Relaxed structures: P3121 BaZnO2(10-10) on Cmcm BaZnOS(110)

1 cell of BaZnO2(10-10) on 1 of BaZnOS(110), with [1-210] along [001]; the film is strained by +4.0% and +0.2% in the plane and −2.1% along its normal. The learned potential PET-MAD placed the film on the substrate, for up to three pairs of terminations. DFT then relaxed up to 6 Å on each side of the interface, with the rest of the substrate held and the rest of the film rigid, and the same atoms of each slab alone.

The interface (22 Ba, 34 O, 10 S and 22 Zn atoms), relaxed in r2SCAN+rVV10:
88
Lattice="6.0943 0 0 0 6.7132 0 0 0 51.2" pbc="T T F"
S 1.523 3.465 6.676
Ba 4.57 2.953 7.256
Ba 1.523 0.067 7.92
S 4.569 6.024 8.009
Zn 1.523 3.237 8.938
O 3.061 2.078 9.42
O 6.072 2.082 9.421
Zn 4.569 0.824 9.744
S 1.524 5.017 10.495
Ba 4.571 3.988 10.869
Ba 1.522 1.367 11.647
S 4.569 0.287 11.997
Zn 1.524 4.467 12.761
O 0 3.259 13.131
O 3.047 3.259 13.131
Zn 4.571 2.05 13.502
S 1.524 6.209 14.284
Ba 4.571 5.146 14.61
Ba 1.524 2.523 15.413
S 4.571 1.46 15.738
Zn 1.524 5.619 16.521
O 0 4.41 16.891
O 3.047 4.41 16.891
Zn 4.571 3.202 17.261
S 1.524 0.647 18.044
Ba 4.571 6.297 18.369
Ba 1.524 3.675 19.172
S 4.571 2.611 19.498
Zn 1.521 0.028 20.305
O 3.034 5.553 20.64
O 6.066 5.59 20.63
Zn 4.559 4.367 20.973
S 1.566 1.784 21.827
Ba 4.592 0.708 22.077
S 4.575 3.878 23.2
Ba 1.519 4.739 23.174
Zn 1.397 1.257 24.056
O 5.849 0.276 24.413
O 2.839 6.593 24.703
Zn 4.546 5.569 24.873
O 1.652 2.742 25.283
Ba 4.176 2.119 25.607
O 5.319 4.673 26.407
Zn 0.726 3.356 26.847
Ba 1.146 6.545 26.861
O 5.713 1.881 27.659
O 1.682 4.196 28.322
Ba 4.344 4.464 28.75
O 2.874 0.244 29.012
Zn 4.628 1.062 29.029
Zn 1.555 5.557 29.814
O 5.907 6.379 29.804
Ba 1.301 2.188 30.128
O 4.731 2.451 30.463
O 2.47 4.715 31.286
Zn 3.793 3.316 31.899
Ba 4.212 6.672 31.901
O 2.465 1.923 32.514
O 4.714 4.157 33.365
Ba 1.27 4.442 33.619
O 5.859 0.245 34.026
Zn 1.516 1.079 33.964
O 2.813 6.39 34.743
Zn 4.566 5.557 34.809
Ba 4.318 2.193 35.155
O 1.667 2.477 35.404
O 5.517 4.715 36.259
Zn 0.746 3.316 36.872
Ba 1.165 6.672 36.874
O 5.512 1.923 37.487
O 1.667 4.157 38.338
Ba 4.318 4.442 38.592
Zn 4.563 1.079 38.937
O 2.812 0.245 38.999
O 5.86 6.39 39.716
Zn 1.52 5.55 39.805
Ba 1.262 2.218 40.153
O 4.641 2.452 40.401
O 2.434 4.677 41.258
Ba 4.23 0.013 41.76
Zn 3.805 3.298 41.943
O 2.371 1.946 42.549
O 4.846 4.172 43.249
Ba 1.275 4.204 43.614
O 6.003 0.029 43.774
Zn 1.652 0.69 43.754
Zn 4.55 5.71 44.412
O 2.763 6.093 44.524

The slab of Cmcm BaZnOS(110) alone (10 Ba, 10 O, 10 S and 10 Zn atoms), relaxed in r2SCAN+rVV10:
40
Lattice="6.0943 0 0 0 6.7132 0 0 0 32" pbc="T T F"
S 1.523 3.465 7.119
Ba 4.57 2.953 7.7
Ba 1.523 0.067 8.363
S 4.569 6.024 8.452
Zn 1.523 3.237 9.381
O 3.061 2.078 9.863
O 6.072 2.082 9.864
Zn 4.569 0.824 10.187
S 1.524 5.017 10.938
Ba 4.571 3.988 11.312
Ba 1.522 1.367 12.09
S 4.569 0.287 12.44
Zn 1.524 4.467 13.205
O 0 3.259 13.575
O 3.047 3.259 13.575
Zn 4.571 2.05 13.945
S 1.524 6.209 14.727
Ba 4.571 5.146 15.053
Ba 1.524 2.523 15.856
S 4.571 1.46 16.182
Zn 1.524 5.619 16.964
O 0 4.41 17.334
O 3.047 4.41 17.334
Zn 4.571 3.202 17.704
S 1.524 0.647 18.487
Ba 4.571 6.297 18.812
Ba 1.524 3.675 19.616
S 4.571 2.611 19.941
Zn 1.524 0.013 20.735
O 0.009 5.521 21.107
O 3.04 5.522 21.105
Zn 4.571 4.352 21.534
S 1.524 1.823 22.198
Ba 4.572 0.822 22.513
Ba 1.524 4.684 23.37
S 4.571 3.629 23.8
Zn 1.525 0.892 24.273
O 0.019 6.563 24.534
O 3.031 6.564 24.532
Zn 4.572 5.598 24.884

The strained slab of P3121 BaZnO2(10-10) alone (12 Ba, 24 O and 12 Zn atoms), relaxed in r2SCAN+rVV10:
48
Lattice="6.0943 0 0 0 6.7132 0 0 0 33.6" pbc="T T F"
Ba 4.251 2.619 7.244
O 1.924 2.173 7.681
O 5.505 4.609 8.154
Zn 0.818 3.329 8.715
Ba 1.058 6.676 8.815
O 5.424 1.872 9.333
O 1.673 4.155 10.258
Ba 4.357 4.457 10.525
Zn 4.53 1.085 10.835
O 2.809 0.221 10.919
O 5.889 6.414 11.572
Zn 1.531 5.54 11.685
Ba 1.285 2.183 12.013
O 4.719 2.464 12.282
O 2.478 4.707 13.132
Zn 3.801 3.308 13.746
Ba 4.221 6.664 13.748
O 2.473 1.915 14.361
O 4.723 4.149 15.212
Ba 1.279 4.434 15.465
Zn 1.524 1.071 15.81
O 5.867 0.237 15.873
O 2.822 6.381 16.59
Zn 4.574 5.548 16.655
Ba 4.326 2.185 17.001
O 1.676 2.469 17.251
O 5.525 4.707 18.105
Zn 0.754 3.308 18.719
Ba 1.173 6.664 18.72
O 5.52 1.915 19.333
O 1.676 4.149 20.185
Ba 4.326 4.434 20.438
O 2.82 0.237 20.846
Zn 4.571 1.071 20.783
O 5.869 6.381 21.563
Zn 1.528 5.542 21.652
Ba 1.271 2.21 22
O 4.65 2.444 22.248
O 2.442 4.669 23.105
Ba 4.238 0.005 23.606
Zn 3.813 3.29 23.789
O 2.38 1.938 24.395
O 4.854 4.164 25.095
Ba 1.283 4.196 25.461
O 6.012 0.021 25.621
Zn 1.66 0.682 25.6
Zn 4.559 5.701 26.259
O 2.772 6.085 26.37

The interface (22 Ba, 34 O, 10 S and 22 Zn atoms), relaxed in r2SCAN+rVV10:
88
Lattice="6.0943 0 0 0 6.7132 0 0 0 51.2" pbc="T T F"
S 1.523 3.465 6.62
Ba 4.57 2.953 7.2
Ba 1.523 0.067 7.864
S 4.569 6.024 7.953
Zn 1.523 3.237 8.882
O 3.061 2.078 9.364
O 6.072 2.082 9.365
Zn 4.569 0.824 9.688
S 1.524 5.017 10.439
Ba 4.571 3.988 10.813
Ba 1.522 1.367 11.591
S 4.569 0.287 11.941
Zn 1.524 4.467 12.706
O 0 3.259 13.076
O 3.047 3.259 13.076
Zn 4.571 2.05 13.446
S 1.524 6.209 14.228
Ba 4.571 5.146 14.554
Ba 1.524 2.523 15.357
S 4.571 1.46 15.683
Zn 1.524 5.619 16.465
O 0 4.41 16.835
O 3.047 4.41 16.835
Zn 4.571 3.202 17.205
S 1.524 0.647 17.988
Ba 4.571 6.297 18.313
Ba 1.524 3.675 19.117
S 4.571 2.611 19.442
Zn 1.544 0.042 20.235
O 0.029 5.534 20.627
O 3.062 5.535 20.58
Zn 4.584 4.354 20.987
S 1.511 1.828 21.705
Ba 4.618 0.782 22.058
Ba 1.605 4.806 22.866
S 4.7 3.791 23.289
Zn 1.626 1.21 23.917
O 3.051 6.666 23.853
O 0.126 6.589 24.617
Zn 4.358 6.061 25.009
O 1.897 2.514 25.343
Zn 3.772 3.048 25.27
Zn 0.492 1.041 26.222
O 5.055 2.142 26.414
O 3.873 4.838 26.438
Ba 0.464 4.37 26.471
O 1.476 0.098 27.548
Zn 2.941 5.496 28.029
Ba 3.277 2 28.174
O 1.691 4.06 28.749
O 3.843 6.29 29.54
Ba 0.403 6.565 29.878
Zn 0.677 3.204 30.167
O 5.029 2.365 30.286
Zn 3.718 0.957 31.018
O 1.966 1.79 30.952
Ba 3.47 4.306 31.363
O 0.82 4.591 31.613
O 4.669 0.116 32.467
Ba 0.317 2.073 33.083
Zn 5.993 5.43 33.081
O 4.664 4.037 33.696
O 0.82 6.271 34.547
Ba 3.47 6.556 34.8
Zn 3.715 3.193 35.145
O 1.964 2.359 35.208
O 5.013 1.79 35.925
Zn 0.671 0.957 35.99
Ba 0.423 4.306 36.336
O 3.867 4.591 36.586
O 1.622 0.116 37.44
Ba 3.365 2.073 38.055
Zn 2.945 5.43 38.054
O 1.617 4.037 38.668
O 3.87 6.274 39.508
Ba 0.428 6.557 39.787
Zn 0.683 3.196 40.125
O 5.039 2.322 40.223
O 1.97 1.806 40.876
Zn 3.688 0.941 40.958
Ba 3.5 4.287 41.284
O 0.812 4.577 41.548
O 4.575 0.159 42.467
Ba 0.207 2.061 43.002
Zn 6.045 5.411 43.087
O 4.649 4.139 43.65
O 1.096 6.561 44.066
Ba 3.395 6.124 44.573

The strained slab of P3121 BaZnO2(10-10) alone (12 Ba, 24 O and 12 Zn atoms), relaxed in r2SCAN+rVV10:
48
Lattice="6.0943 0 0 0 6.7132 0 0 0 33.6" pbc="T T F"
O 1.935 2.638 7.234
Zn 3.719 3.044 7.336
Zn 0.816 1.333 8.007
O 5.17 2.007 7.976
Ba 0.445 4.53 8.148
O 4.017 4.561 8.507
O 1.533 0.082 9.221
Zn 2.972 5.446 9.811
Ba 3.41 2.015 10.006
O 1.608 4.053 10.49
O 3.821 6.282 11.345
Ba 0.432 6.524 11.622
Zn 0.689 3.186 11.944
O 5.045 2.339 12.092
O 1.974 1.774 12.745
Zn 3.727 0.941 12.81
Ba 3.479 4.29 13.156
O 0.828 4.574 13.405
O 4.678 0.1 14.26
Ba 0.326 2.057 14.875
Zn 6.001 5.413 14.873
O 4.673 4.02 15.488
O 0.828 6.255 16.34
Ba 3.478 6.54 16.593
Zn 3.724 3.177 16.938
O 1.972 2.343 17
O 5.021 1.774 17.718
Zn 0.679 0.941 17.783
Ba 0.431 4.29 18.129
O 3.875 4.574 18.378
O 1.63 0.1 19.233
Ba 3.373 2.057 19.848
Zn 2.954 5.413 19.846
O 1.625 4.02 20.461
O 3.878 6.258 21.3
Ba 0.436 6.541 21.58
Zn 0.691 3.179 21.918
O 5.047 2.306 22.015
O 1.978 1.79 22.669
Zn 3.697 0.925 22.751
Ba 3.508 4.271 23.077
O 0.82 4.561 23.34
O 4.583 0.143 24.26
Ba 0.216 2.044 24.795
Zn 6.053 5.395 24.879
O 4.657 4.123 25.443
O 1.104 6.545 25.858
Ba 3.403 6.108 26.365

The interface (22 Ba, 34 O, 10 S and 22 Zn atoms), relaxed in r2SCAN+rVV10:
88
Lattice="6.0943 0 0 0 6.7132 0 0 0 51.2" pbc="T T F"
Zn 1.523 2.069 6.689
O 3.07 1.114 7.051
O 6.076 1.108 7.053
Zn 4.57 0.054 7.289
S 1.522 4.039 7.779
Ba 4.571 2.984 8.206
Ba 1.523 0.135 9.059
S 4.567 5.845 9.379
Zn 1.524 3.32 10.038
O 3.054 2.145 10.475
O 6.088 2.144 10.475
Zn 4.57 0.936 10.836
S 1.524 5.057 11.633
Ba 4.571 3.994 11.958
Ba 1.524 1.372 12.762
S 4.571 0.308 13.087
Zn 1.524 4.467 13.87
O 0 3.259 14.24
O 3.047 3.259 14.24
Zn 4.571 2.05 14.61
S 1.524 6.209 15.392
Ba 4.571 5.146 15.718
Ba 1.524 2.523 16.521
S 4.571 1.46 16.847
Zn 1.524 5.619 17.629
O 0 4.41 17.999
O 3.047 4.41 17.999
Zn 4.571 3.202 18.369
S 1.523 0.645 19.166
Ba 4.569 6.302 19.447
Ba 1.526 3.683 20.304
S 4.579 2.6 20.599
Zn 1.523 0.027 21.419
O 3.039 5.555 21.746
O 6.072 5.583 21.749
Zn 4.56 4.363 22.069
S 1.568 1.776 22.954
Ba 4.594 0.699 23.167
S 4.563 3.878 24.302
Ba 1.504 4.731 24.296
Zn 1.386 1.244 25.178
O 5.834 0.268 25.526
O 2.817 6.576 25.843
Zn 4.531 5.562 25.981
O 1.636 2.727 26.414
Ba 4.166 2.109 26.69
O 5.311 4.666 27.516
Zn 0.704 3.341 27.973
Ba 1.117 6.542 27.987
O 5.669 1.867 28.761
O 1.643 4.168 29.468
Ba 4.304 4.447 29.834
Zn 4.587 1.05 30.124
O 2.834 0.233 30.169
Zn 1.52 5.532 30.949
O 5.862 6.365 30.883
Ba 1.272 2.169 31.295
O 4.716 2.453 31.544
O 2.471 4.691 32.399
Zn 3.795 3.292 33.012
Ba 4.214 6.648 33.014
O 2.466 1.899 33.627
O 4.716 4.133 34.478
Ba 1.272 4.418 34.732
O 5.861 0.221 35.139
Zn 1.518 1.055 35.077
Zn 4.568 5.532 35.922
O 2.815 6.365 35.856
Ba 4.32 2.169 36.267
O 1.669 2.453 36.517
O 5.519 4.691 37.371
Zn 0.748 3.292 37.985
Ba 1.167 6.648 37.986
O 5.514 1.899 38.6
O 1.672 4.136 39.439
Ba 4.325 4.419 39.719
Zn 4.58 1.058 40.056
O 2.841 0.184 40.154
O 5.867 6.382 40.807
Zn 1.49 5.516 40.889
Ba 1.302 2.149 41.215
O 4.708 2.439 41.479
O 2.377 4.734 42.398
Ba 4.104 6.636 42.933
Zn 3.847 3.274 43.018
O 2.451 2.002 43.582
O 4.993 4.423 43.997
Ba 1.197 3.986 44.504
